Relaxed structures from a DFT study of these cases:
- a 2-atom Au cluster on α-cristobalite SiO2(101) with 4.9 F per nm²
- a single Au adatom on α-cristobalite SiO2(101) with 4.9 F per nm²
- a 3-atom Au cluster on α-cristobalite SiO2(101) with 4.9 F per nm²
- a 4-atom Au cluster on α-cristobalite SiO2(101) with 4.9 F per nm²
- a 5-atom Au cluster on α-cristobalite SiO2(101) with 4.9 F per nm²
- a 6-atom Au cluster on α-cristobalite SiO2(101) with 4.9 F per nm²

They can include metastable forms and reference structures, such as a clean host or a free molecule. Learned potentials proposed many of the starting structures, and made any amorphous part.

A slab (Au4F8H8O56Si32), relaxed in r2SCAN+rVV10 with the first 40 atoms held:
108
Lattice="12.8567 0 0 -2.0524 12.6918 0 0 0 26.7" pbc="T T F"
H 7.08 2.814 2
H 3.353 5.987 2
H -0.375 9.16 2
H 8.755 12.333 2
H 1.73 0.184 2.474
H 10.859 3.357 2.474
H 7.132 6.53 2.474
H 3.405 9.703 2.474
O 5.86 1.102 3.332
O 2.133 4.275 3.332
O 11.262 7.448 3.332
O 7.535 10.621 3.332
Si 6.589 2.542 3.355
Si 2.862 5.715 3.355
Si -0.866 8.888 3.355
Si 8.264 12.061 3.355
Si 2.254 0.294 3.843
O 9.267 0.518 3.774
Si 11.383 3.467 3.843
O 5.539 3.691 3.774
Si 7.656 6.64 3.843
O 1.812 6.864 3.774
Si 3.929 9.813 3.843
O 10.941 10.037 3.774
O 0 2.816 3.898
O 9.129 5.989 3.898
O 5.402 9.162 3.898
O 1.675 12.335 3.898
Si 5.232 0.017 4.345
O 2.383 1.84 4.29
Si 1.505 3.19 4.345
O 11.512 5.013 4.29
Si 10.634 6.363 4.345
O 7.785 8.186 4.29
Si 6.907 9.536 4.345
O 4.058 11.359 4.29
O 7.806 2.578 4.414
O 4.078 5.75 4.414
O 0.351 8.923 4.414
O 9.48 12.096 4.414
Si 9.104 1.719 4.847
Si 5.376 4.892 4.845
Si 1.649 8.064 4.846
Si 10.779 11.237 4.848
O 10.408 2.673 4.867
O 6.68 5.846 4.866
O 2.953 9.019 4.866
O -0.775 12.195 4.866
O 5.261 0.652 5.831
O 1.536 3.83 5.829
O 10.673 6.989 5.832
O 6.927 10.164 5.835
O 8.904 1.13 6.335
O 5.169 4.298 6.33
O 1.443 7.473 6.332
O 10.589 10.646 6.336
Si 4.691 0.375 7.314
O 0.212 2.124 7.282
Si 0.965 3.558 7.312
O 9.341 5.295 7.312
Si 10.093 6.726 7.314
O 5.604 8.465 7.316
Si 6.363 9.892 7.322
O 1.895 11.633 7.297
O 3.646 1.536 7.718
O -0.077 4.717 7.722
O 9.051 7.895 7.686
O 5.33 11.062 7.732
Si 9.493 1.297 7.833
Si 5.768 4.457 7.825
Si 2.042 7.631 7.826
Si -1.678 10.797 7.837
O 10.965 0.64 7.921
O 7.237 3.795 7.904
O 3.507 6.959 7.906
O -0.203 10.153 7.936
O 9.644 2.852 8.239
O 5.914 6.013 8.233
O 2.199 9.186 8.232
O -1.539 12.365 8.224
Si 12.483 1.01 8.282
Si 8.745 4.183 8.312
Si 5.016 7.344 8.313
Si 1.315 10.525 8.315
O 5.896 0.412 8.386
O 2.167 3.577 8.386
O 11.295 6.758 8.39
O 7.57 9.915 8.389
O 8.494 0.535 8.838
Si 3.48 2.734 8.789
O 4.775 3.686 8.831
Si -0.249 5.917 8.793
O 1.047 6.867 8.834
Si 8.881 9.072 8.784
O 10.183 10.012 8.823
Si 5.154 12.263 8.796
F -0.262 1.625 9.743
F 8.789 4.755 9.775
F 5.064 7.911 9.778
F 1.423 11.118 9.769
F 3.271 2.135 10.221
F -0.452 5.312 10.224
F 8.678 8.388 10.183
F 4.941 11.675 10.235
Au 10.422 12.284 11.316
Au 7.821 11.722 11.419
Au -0.608 10.498 12.045
Au 9.667 10.086 12.405

A slab (Au4F8H8O56Si32), relaxed in r2SCAN+rVV10 with the first 40 atoms held:
108
Lattice="12.8567 0 0 -2.0524 12.6918 0 0 0 26.7" pbc="T T F"
H 7.08 2.814 2
H 3.353 5.987 2
H -0.375 9.16 2
H 8.755 12.333 2
H 1.73 0.184 2.474
H 10.859 3.357 2.474
H 7.132 6.53 2.474
H 3.405 9.703 2.474
O 5.86 1.102 3.332
O 2.133 4.275 3.332
O 11.262 7.448 3.332
O 7.535 10.621 3.332
Si 6.589 2.542 3.355
Si 2.862 5.715 3.355
Si -0.866 8.888 3.355
Si 8.264 12.061 3.355
Si 2.254 0.294 3.843
O 9.267 0.518 3.774
Si 11.383 3.467 3.843
O 5.539 3.691 3.774
Si 7.656 6.64 3.843
O 1.812 6.864 3.774
Si 3.929 9.813 3.843
O 10.941 10.037 3.774
O 0 2.816 3.898
O 9.129 5.989 3.898
O 5.402 9.162 3.898
O 1.675 12.335 3.898
Si 5.232 0.017 4.345
O 2.383 1.84 4.29
Si 1.505 3.19 4.345
O 11.512 5.013 4.29
Si 10.634 6.363 4.345
O 7.785 8.186 4.29
Si 6.907 9.536 4.345
O 4.058 11.359 4.29
O 7.806 2.578 4.414
O 4.078 5.75 4.414
O 0.351 8.923 4.414
O 9.48 12.096 4.414
Si 9.103 1.718 4.847
Si 5.375 4.891 4.845
Si 1.649 8.065 4.845
Si 10.781 11.239 4.847
O 10.407 2.673 4.867
O 6.68 5.846 4.867
O 2.954 9.018 4.866
O -0.774 12.195 4.865
O 5.267 0.655 5.83
O 1.526 3.817 5.835
O 10.662 6.987 5.836
O 6.932 10.162 5.835
O 8.9 1.122 6.332
O 5.168 4.295 6.329
O 1.44 7.476 6.331
O 10.604 10.651 6.337
Si 4.695 0.351 7.307
O 0.218 2.094 7.302
Si 0.962 3.53 7.321
O 9.368 5.256 7.309
Si 10.104 6.694 7.321
O 5.631 8.432 7.297
Si 6.36 9.873 7.316
O 1.915 11.598 7.256
O 3.639 1.496 7.728
O -0.085 4.683 7.74
O 9.041 7.84 7.73
O 5.312 11.023 7.732
Si 9.497 1.264 7.829
Si 5.772 4.434 7.822
Si 2.051 7.614 7.823
Si -1.667 10.807 7.839
O 10.967 0.605 7.906
O 7.244 3.777 7.889
O 3.52 6.951 7.885
O -0.195 10.157 7.952
O 5.917 5.987 8.247
O 2.198 9.165 8.249
Si 12.473 0.998 8.32
O 9.64 2.816 8.254
Si 8.752 4.153 8.309
Si 5.027 7.324 8.302
Si 1.331 10.517 8.304
O -1.54 12.358 8.264
O 5.896 0.383 8.384
O 2.177 3.555 8.384
O 11.311 6.741 8.389
O 7.566 9.902 8.389
O 8.505 0.483 8.827
Si 3.483 2.705 8.788
O 4.786 3.648 8.822
Si -0.239 5.893 8.804
O 1.078 6.813 8.821
Si 8.881 9.062 8.767
O 10.176 10.004 8.798
Si 5.152 12.231 8.794
F 1.485 11.176 9.728
F 12.51 1.619 9.764
F 8.786 4.74 9.767
F 5.073 7.911 9.76
F 3.282 2.114 10.226
F -0.443 5.296 10.239
F 8.688 8.472 10.223
F 4.948 11.642 10.231
Au 0.232 8.184 11.604
Au 10.702 9.341 11.698
Au 10.435 11.971 12.018
Au -0.067 10.772 12.122

A slab (Au4F8H8O56Si32), relaxed in r2SCAN+rVV10 with the first 40 atoms held:
108
Lattice="12.8567 0 0 -2.0524 12.6918 0 0 0 26.7" pbc="T T F"
H 7.08 2.814 2
H 3.353 5.987 2
H -0.375 9.16 2
H 8.755 12.333 2
H 1.73 0.184 2.474
H 10.859 3.357 2.474
H 7.132 6.53 2.474
H 3.405 9.703 2.474
O 5.86 1.102 3.332
O 2.133 4.275 3.332
O 11.262 7.448 3.332
O 7.535 10.621 3.332
Si 6.589 2.542 3.355
Si 2.862 5.715 3.355
Si -0.866 8.888 3.355
Si 8.264 12.061 3.355
Si 2.254 0.294 3.843
O 9.267 0.518 3.774
Si 11.383 3.467 3.843
O 5.539 3.691 3.774
Si 7.656 6.64 3.843
O 1.812 6.864 3.774
Si 3.929 9.813 3.843
O 10.941 10.037 3.774
O 0 2.816 3.898
O 9.129 5.989 3.898
O 5.402 9.162 3.898
O 1.675 12.335 3.898
Si 5.232 0.017 4.345
O 2.383 1.84 4.29
Si 1.505 3.19 4.345
O 11.512 5.013 4.29
Si 10.634 6.363 4.345
O 7.785 8.186 4.29
Si 6.907 9.536 4.345
O 4.058 11.359 4.29
O 7.806 2.578 4.414
O 4.078 5.75 4.414
O 0.351 8.923 4.414
O 9.48 12.096 4.414
Si 9.105 1.721 4.846
Si 5.376 4.891 4.849
Si 1.649 8.064 4.846
Si 10.778 11.237 4.844
O 10.411 2.672 4.865
O 6.68 5.845 4.866
O 2.952 9.02 4.866
O -0.776 12.194 4.867
O 5.254 0.644 5.834
O 1.545 3.825 5.831
O 10.655 6.989 5.837
O 6.947 10.168 5.83
O 8.91 1.135 6.333
O 5.167 4.303 6.338
O 1.446 7.467 6.33
O 10.573 10.643 6.329
Si 4.71 0.353 7.325
O 0.285 2.098 7.317
Si 1.008 3.548 7.323
O 9.42 5.23 7.319
Si 10.116 6.687 7.33
O 5.661 8.414 7.272
Si 6.376 9.863 7.307
O 1.89 11.621 7.309
O -0.053 4.683 7.746
O 5.296 10.985 7.711
Si 9.505 1.25 7.832
O 3.676 1.516 7.753
Si 5.8 4.449 7.822
Si 2.063 7.617 7.819
O 9.059 7.828 7.767
Si -1.675 10.77 7.821
O 11.002 0.631 7.879
O 7.273 3.805 7.853
O 3.533 6.957 7.881
O -0.206 10.11 7.887
O 2.203 9.17 8.237
O -1.519 12.326 8.247
Si 12.514 0.975 8.272
O 9.631 2.788 8.303
Si 8.771 4.149 8.334
O 5.93 5.996 8.26
Si 5.043 7.334 8.293
Si 1.302 10.499 8.303
O 5.927 0.363 8.376
O 2.223 3.587 8.381
O 11.343 6.751 8.379
O 7.585 9.899 8.377
O 8.557 0.376 8.781
Si 3.518 2.727 8.806
O 4.822 3.671 8.847
Si -0.217 5.899 8.8
O 1.088 6.837 8.835
Si 8.888 9.056 8.804
O 10.193 10.001 8.827
Si 5.164 12.186 8.79
F 5.078 7.939 9.744
F 12.585 1.565 9.76
F 8.825 4.793 9.764
F 1.327 11.069 9.768
F 3.283 2.163 10.249
F -0.425 5.309 10.237
F 4.944 11.543 10.202
F 8.68 8.503 10.255
Au 6.573 2.625 10.947
Au 10.995 0.604 11.307
Au 8.446 1.212 11.8
Au 7.531 11.676 12.646

A slab (Au4F8H8O56Si32), relaxed in r2SCAN+rVV10 with the first 40 atoms held:
108
Lattice="12.8567 0 0 -2.0524 12.6918 0 0 0 26.7" pbc="T T F"
H 7.08 2.814 2
H 3.353 5.987 2
H -0.375 9.16 2
H 8.755 12.333 2
H 1.73 0.184 2.474
H 10.859 3.357 2.474
H 7.132 6.53 2.474
H 3.405 9.703 2.474
O 5.86 1.102 3.332
O 2.133 4.275 3.332
O 11.262 7.448 3.332
O 7.535 10.621 3.332
Si 6.589 2.542 3.355
Si 2.862 5.715 3.355
Si -0.866 8.888 3.355
Si 8.264 12.061 3.355
Si 2.254 0.294 3.843
O 9.267 0.518 3.774
Si 11.383 3.467 3.843
O 5.539 3.691 3.774
Si 7.656 6.64 3.843
O 1.812 6.864 3.774
Si 3.929 9.813 3.843
O 10.941 10.037 3.774
O 0 2.816 3.898
O 9.129 5.989 3.898
O 5.402 9.162 3.898
O 1.675 12.335 3.898
Si 5.232 0.017 4.345
O 2.383 1.84 4.29
Si 1.505 3.19 4.345
O 11.512 5.013 4.29
Si 10.634 6.363 4.345
O 7.785 8.186 4.29
Si 6.907 9.536 4.345
O 4.058 11.359 4.29
O 7.806 2.578 4.414
O 4.078 5.75 4.414
O 0.351 8.923 4.414
O 9.48 12.096 4.414
Si 9.104 1.718 4.847
Si 5.376 4.892 4.844
Si 1.649 8.064 4.847
Si 10.778 11.237 4.846
O 10.409 2.673 4.867
O 6.68 5.846 4.868
O 2.953 9.02 4.867
O -0.774 12.193 4.867
O 5.266 0.645 5.834
O 1.533 3.824 5.831
O 10.67 7.004 5.828
O 6.937 10.171 5.831
O 8.901 1.128 6.333
O 5.177 4.296 6.335
O 1.449 7.468 6.332
O 10.578 10.643 6.332
Si 4.721 0.371 7.326
O 0.272 2.11 7.342
Si 0.989 3.556 7.325
O 9.394 5.273 7.292
Si 10.115 6.719 7.317
O 5.627 8.467 7.308
Si 6.379 9.899 7.321
O 1.914 11.636 7.334
O 3.677 1.539 7.727
O -0.059 4.706 7.742
O 9.06 7.866 7.732
O 5.333 11.056 7.731
Si 9.526 1.275 7.82
Si 5.817 4.475 7.807
Si 2.058 7.626 7.823
Si -1.668 10.79 7.823
O 11 0.621 7.869
O 7.282 3.813 7.877
O 3.526 6.959 7.896
O -0.196 10.13 7.887
O 9.671 2.827 8.238
O 5.936 6.026 8.217
O 2.21 9.181 8.232
O -1.515 12.344 8.24
Si 12.502 0.988 8.315
Si 8.796 4.172 8.308
Si 5.032 7.354 8.306
Si 1.309 10.51 8.315
O 5.934 0.423 8.386
O 2.223 3.616 8.369
O 11.327 6.765 8.382
O 7.593 9.926 8.382
O 8.558 0.48 8.828
Si 3.501 2.738 8.783
O 4.829 3.677 8.834
Si -0.229 5.916 8.802
O 1.074 6.858 8.839
Si 8.898 9.074 8.795
O 10.203 10.015 8.831
Si 5.184 12.259 8.803
F 12.527 1.543 9.784
F 8.88 4.779 9.752
F 5.07 7.931 9.769
F 1.338 11.068 9.784
F 3.299 2.17 10.228
F -0.439 5.326 10.237
F 8.687 8.487 10.231
F 4.97 11.648 10.231
Au 6.035 3.715 10.888
Au 7.501 1.647 11.753
Au 6.256 6.133 12.032
Au 7.553 4.02 12.917

A slab (Au4F8H8O56Si32), relaxed in r2SCAN+rVV10 with the first 40 atoms held:
108
Lattice="12.8567 0 0 -2.0524 12.6918 0 0 0 26.7" pbc="T T F"
H 7.08 2.814 2
H 3.353 5.987 2
H -0.375 9.16 2
H 8.755 12.333 2
H 1.73 0.184 2.474
H 10.859 3.357 2.474
H 7.132 6.53 2.474
H 3.405 9.703 2.474
O 5.86 1.102 3.332
O 2.133 4.275 3.332
O 11.262 7.448 3.332
O 7.535 10.621 3.332
Si 6.589 2.542 3.355
Si 2.862 5.715 3.355
Si -0.866 8.888 3.355
Si 8.264 12.061 3.355
Si 2.254 0.294 3.843
O 9.267 0.518 3.774
Si 11.383 3.467 3.843
O 5.539 3.691 3.774
Si 7.656 6.64 3.843
O 1.812 6.864 3.774
Si 3.929 9.813 3.843
O 10.941 10.037 3.774
O 0 2.816 3.898
O 9.129 5.989 3.898
O 5.402 9.162 3.898
O 1.675 12.335 3.898
Si 5.232 0.017 4.345
O 2.383 1.84 4.29
Si 1.505 3.19 4.345
O 11.512 5.013 4.29
Si 10.634 6.363 4.345
O 7.785 8.186 4.29
Si 6.907 9.536 4.345
O 4.058 11.359 4.29
O 7.806 2.578 4.414
O 4.078 5.75 4.414
O 0.351 8.923 4.414
O 9.48 12.096 4.414
Si 9.104 1.718 4.847
Si 5.376 4.892 4.844
Si 1.649 8.064 4.847
Si 10.778 11.237 4.846
O 10.409 2.673 4.867
O 6.68 5.846 4.868
O 2.953 9.02 4.867
O -0.774 12.193 4.867
O 5.267 0.645 5.834
O 1.533 3.822 5.832
O 10.671 7.005 5.828
O 6.936 10.169 5.832
O 8.901 1.131 6.335
O 5.175 4.298 6.335
O 1.449 7.468 6.332
O 10.577 10.643 6.331
Si 4.722 0.369 7.326
O 0.275 2.108 7.347
Si 0.992 3.554 7.327
O 9.401 5.267 7.285
Si 10.117 6.716 7.316
O 5.63 8.461 7.308
Si 6.38 9.894 7.321
O 1.916 11.633 7.333
O 3.678 1.536 7.729
O -0.056 4.704 7.744
O 9.059 7.86 7.732
O 5.332 11.048 7.732
Si 9.525 1.276 7.822
Si 5.818 4.474 7.806
Si 2.059 7.625 7.823
Si -1.669 10.787 7.822
O 11 0.623 7.869
O 7.284 3.815 7.869
O 3.527 6.957 7.896
O -0.196 10.129 7.884
O 9.668 2.827 8.246
O 5.934 6.022 8.226
O 2.211 9.18 8.232
O -1.518 12.341 8.242
Si 12.502 0.986 8.318
Si 8.796 4.174 8.307
Si 5.032 7.352 8.309
Si 1.308 10.508 8.314
O 5.936 0.42 8.385
O 2.227 3.615 8.37
O 11.329 6.763 8.381
O 7.596 9.922 8.381
O 8.559 0.472 8.827
Si 3.503 2.736 8.784
O 4.834 3.672 8.834
Si -0.227 5.914 8.803
O 1.075 6.858 8.839
Si 8.898 9.068 8.795
O 10.204 10.009 8.829
Si 5.183 12.252 8.802
F 8.873 4.804 9.742
F 12.525 1.539 9.788
F 5.067 7.932 9.77
F 1.337 11.067 9.782
F 3.304 2.167 10.229
F -0.438 5.326 10.238
F 8.688 8.483 10.231
F 4.969 11.648 10.232
Au 6.024 3.755 10.894
Au 7.789 1.846 11.558
Au 5.951 6.077 12.227
Au 7.51 4.078 12.944

A slab (Au4F8H8O56Si32), relaxed in r2SCAN+rVV10 with the first 40 atoms held:
108
Lattice="12.8567 0 0 -2.0524 12.6918 0 0 0 26.7" pbc="T T F"
H 7.08 2.814 2
H 3.353 5.987 2
H -0.375 9.16 2
H 8.755 12.333 2
H 1.73 0.184 2.474
H 10.859 3.357 2.474
H 7.132 6.53 2.474
H 3.405 9.703 2.474
O 5.86 1.102 3.332
O 2.133 4.275 3.332
O 11.262 7.448 3.332
O 7.535 10.621 3.332
Si 6.589 2.542 3.355
Si 2.862 5.715 3.355
Si -0.866 8.888 3.355
Si 8.264 12.061 3.355
Si 2.254 0.294 3.843
O 9.267 0.518 3.774
Si 11.383 3.467 3.843
O 5.539 3.691 3.774
Si 7.656 6.64 3.843
O 1.812 6.864 3.774
Si 3.929 9.813 3.843
O 10.941 10.037 3.774
O 0 2.816 3.898
O 9.129 5.989 3.898
O 5.402 9.162 3.898
O 1.675 12.335 3.898
Si 5.232 0.017 4.345
O 2.383 1.84 4.29
Si 1.505 3.19 4.345
O 11.512 5.013 4.29
Si 10.634 6.363 4.345
O 7.785 8.186 4.29
Si 6.907 9.536 4.345
O 4.058 11.359 4.29
O 7.806 2.578 4.414
O 4.078 5.75 4.414
O 0.351 8.923 4.414
O 9.48 12.096 4.414
Si 9.104 1.718 4.848
Si 5.376 4.891 4.845
Si 1.649 8.065 4.846
Si 10.78 11.238 4.848
O 10.407 2.673 4.866
O 6.68 5.846 4.866
O 2.953 9.019 4.866
O -0.773 12.193 4.864
O 5.271 0.658 5.828
O 1.532 3.815 5.835
O 10.661 6.987 5.835
O 6.93 10.163 5.834
O 8.901 1.125 6.333
O 5.168 4.296 6.329
O 1.441 7.481 6.335
O 10.586 10.652 6.337
O 1.92 11.6 7.248
Si 4.698 0.356 7.303
O 0.213 2.092 7.29
Si 0.959 3.527 7.316
O 9.349 5.259 7.293
Si 10.091 6.696 7.316
O 5.628 8.436 7.303
Si 6.365 9.875 7.317
O 3.638 1.496 7.722
O -0.081 4.688 7.725
O 9.036 7.846 7.722
O 5.316 11.028 7.728
Si 9.491 1.271 7.833
Si 5.764 4.438 7.825
Si 2.041 7.614 7.831
Si -1.688 10.798 7.84
O 10.96 0.613 7.922
O 7.234 3.779 7.9
O 3.513 6.96 7.901
O -0.204 10.161 7.921
Si 12.471 1 8.315
O 9.63 2.822 8.259
Si 8.744 4.161 8.306
O 5.906 5.989 8.252
Si 5.025 7.331 8.31
O 2.182 9.168 8.264
Si 1.318 10.517 8.276
O -1.551 12.352 8.263
O 5.892 0.383 8.386
O 2.167 3.547 8.387
O 11.296 6.724 8.387
O 7.573 9.91 8.383
O 8.496 0.491 8.829
Si 3.477 2.702 8.787
O 4.775 3.65 8.821
Si -0.249 5.887 8.798
O 1.061 6.821 8.828
Si 8.876 9.053 8.782
O 10.176 9.991 8.809
Si 5.15 12.231 8.795
F 1.445 11.189 9.713
F 12.534 1.631 9.755
F 8.786 4.756 9.76
F 5.073 7.916 9.768
F 3.282 2.101 10.221
F -0.441 5.263 10.225
F 8.638 8.446 10.212
F 4.939 11.638 10.228
Au -0.531 10.83 11.267
Au -0.36 8.168 11.449
Au 10.114 12.123 11.944
Au 10.375 9.515 12.292

A slab (Au4F8H8O56Si32), relaxed in r2SCAN+rVV10 with the first 40 atoms held:
108
Lattice="12.8567 0 0 -2.0524 12.6918 0 0 0 26.7" pbc="T T F"
H 7.08 2.814 2
H 3.353 5.987 2
H -0.375 9.16 2
H 8.755 12.333 2
H 1.73 0.184 2.474
H 10.859 3.357 2.474
H 7.132 6.53 2.474
H 3.405 9.703 2.474
O 5.86 1.102 3.332
O 2.133 4.275 3.332
O 11.262 7.448 3.332
O 7.535 10.621 3.332
Si 6.589 2.542 3.355
Si 2.862 5.715 3.355
Si -0.866 8.888 3.355
Si 8.264 12.061 3.355
Si 2.254 0.294 3.843
O 9.267 0.518 3.774
Si 11.383 3.467 3.843
O 5.539 3.691 3.774
Si 7.656 6.64 3.843
O 1.812 6.864 3.774
Si 3.929 9.813 3.843
O 10.941 10.037 3.774
O 0 2.816 3.898
O 9.129 5.989 3.898
O 5.402 9.162 3.898
O 1.675 12.335 3.898
Si 5.232 0.017 4.345
O 2.383 1.84 4.29
Si 1.505 3.19 4.345
O 11.512 5.013 4.29
Si 10.634 6.363 4.345
O 7.785 8.186 4.29
Si 6.907 9.536 4.345
O 4.058 11.359 4.29
O 7.806 2.578 4.414
O 4.078 5.75 4.414
O 0.351 8.923 4.414
O 9.48 12.096 4.414
Si 9.105 1.72 4.847
Si 5.376 4.891 4.847
Si 1.649 8.064 4.845
Si 10.778 11.238 4.846
O 10.409 2.674 4.865
O 6.68 5.846 4.865
O 2.953 9.019 4.866
O -0.774 12.192 4.866
O 5.254 0.644 5.834
O 1.544 3.83 5.829
O 10.662 6.991 5.833
O 6.934 10.161 5.834
O 8.912 1.133 6.336
O 5.174 4.297 6.332
O 1.441 7.468 6.329
O 10.571 10.653 6.335
Si 4.694 0.36 7.319
O 0.251 2.086 7.262
Si 0.977 3.533 7.307
O 9.35 5.269 7.292
Si 10.093 6.705 7.316
O 5.625 8.438 7.3
Si 6.368 9.873 7.317
O 1.903 11.614 7.31
O 3.645 1.515 7.731
O -0.084 4.673 7.726
O 9.052 7.864 7.728
O 5.313 11.025 7.721
Si 9.499 1.28 7.838
Si 5.77 4.446 7.829
Si 2.041 7.611 7.823
Si -1.683 10.786 7.829
O 10.982 0.641 7.913
O 7.24 3.788 7.911
O 3.512 6.953 7.896
O -0.211 10.133 7.895
O 2.183 9.163 8.248
Si 12.502 0.996 8.278
O 9.638 2.835 8.257
Si 8.75 4.173 8.312
O 5.911 5.998 8.251
Si 5.021 7.335 8.306
Si 1.299 10.504 8.309
O -1.54 12.34 8.26
O 5.905 0.398 8.381
O 2.174 3.563 8.387
O 11.303 6.727 8.385
O 7.574 9.903 8.386
O 8.508 0.474 8.81
Si 3.484 2.719 8.796
O 4.779 3.669 8.831
Si -0.246 5.88 8.789
O 1.053 6.827 8.823
Si 8.883 9.064 8.801
O 10.194 9.997 8.831
Si 5.153 12.231 8.783
F -0.24 1.653 9.723
F 8.807 4.802 9.755
F 5.06 7.92 9.764
F 1.341 11.081 9.771
F 3.277 2.13 10.232
F -0.446 5.283 10.224
F 8.688 8.438 10.227
F 4.914 11.62 10.21
Au 10.636 1.25 11.257
Au 8.71 11.291 11.544
Au 8.435 2.604 11.872
Au 8.667 0.018 12.345

A slab (Au4F8H8O56Si32), relaxed in r2SCAN+rVV10 with the first 40 atoms held:
108
Lattice="12.8567 0 0 -2.0524 12.6918 0 0 0 26.7" pbc="T T F"
H 7.08 2.814 2
H 3.353 5.987 2
H -0.375 9.16 2
H 8.755 12.333 2
H 1.73 0.184 2.474
H 10.859 3.357 2.474
H 7.132 6.53 2.474
H 3.405 9.703 2.474
O 5.86 1.102 3.332
O 2.133 4.275 3.332
O 11.262 7.448 3.332
O 7.535 10.621 3.332
Si 6.589 2.542 3.355
Si 2.862 5.715 3.355
Si -0.866 8.888 3.355
Si 8.264 12.061 3.355
Si 2.254 0.294 3.843
O 9.267 0.518 3.774
Si 11.383 3.467 3.843
O 5.539 3.691 3.774
Si 7.656 6.64 3.843
O 1.812 6.864 3.774
Si 3.929 9.813 3.843
O 10.941 10.037 3.774
O 0 2.816 3.898
O 9.129 5.989 3.898
O 5.402 9.162 3.898
O 1.675 12.335 3.898
Si 5.232 0.017 4.345
O 2.383 1.84 4.29
Si 1.505 3.19 4.345
O 11.512 5.013 4.29
Si 10.634 6.363 4.345
O 7.785 8.186 4.29
Si 6.907 9.536 4.345
O 4.058 11.359 4.29
O 7.806 2.578 4.414
O 4.078 5.75 4.414
O 0.351 8.923 4.414
O 9.48 12.096 4.414
Si 9.105 1.72 4.847
Si 5.374 4.891 4.848
Si 1.649 8.064 4.846
Si 10.778 11.238 4.844
O 10.411 2.672 4.866
O 6.681 5.843 4.867
O 2.952 9.019 4.866
O -0.776 12.194 4.867
O 5.258 0.645 5.833
O 1.541 3.826 5.83
O 10.668 6.992 5.834
O 6.941 10.167 5.832
O 8.91 1.136 6.335
O 5.153 4.308 6.338
O 1.446 7.466 6.331
O 10.574 10.644 6.33
Si 4.724 0.327 7.322
O 0.32 2.071 7.32
Si 1.025 3.53 7.325
O 9.466 5.197 7.292
Si 10.138 6.664 7.324
O 5.681 8.386 7.259
Si 6.389 9.84 7.314
O 1.909 11.593 7.286
Si 9.51 1.241 7.833
O 3.682 1.478 7.768
O 7.293 3.817 7.791
Si 5.811 4.44 7.81
O -0.043 4.649 7.77
Si 2.069 7.604 7.818
O 9.065 7.786 7.767
Si -1.67 10.752 7.821
O 5.309 10.947 7.756
O 11.012 0.629 7.869
O 3.541 6.948 7.868
O -0.196 10.102 7.875
O 2.205 9.155 8.248
Si 12.522 0.961 8.272
O 9.631 2.776 8.317
Si 8.782 4.142 8.313
O 5.926 5.977 8.279
Si 5.048 7.322 8.289
Si 1.311 10.488 8.294
O -1.526 12.303 8.27
O 5.944 0.332 8.368
O 2.257 3.581 8.363
O 11.362 6.734 8.375
O 7.606 9.865 8.373
O 8.581 0.353 8.787
Si 3.533 2.702 8.804
O 4.859 3.624 8.839
Si -0.204 5.879 8.808
O 1.105 6.811 8.833
Si 8.903 9.016 8.802
O 10.208 9.96 8.819
Si 5.182 12.171 8.813
F 8.816 4.817 9.73
F 5.078 7.947 9.731
F 1.336 11.08 9.75
F 12.572 1.562 9.756
F 4.97 11.574 10.243
F 3.281 2.16 10.251
F -0.417 5.306 10.251
F 8.7 8.463 10.252
Au 6.515 2.634 10.714
Au 10.979 0.966 11.445
Au 8.403 1.491 11.867
Au 7.739 12.546 13.388
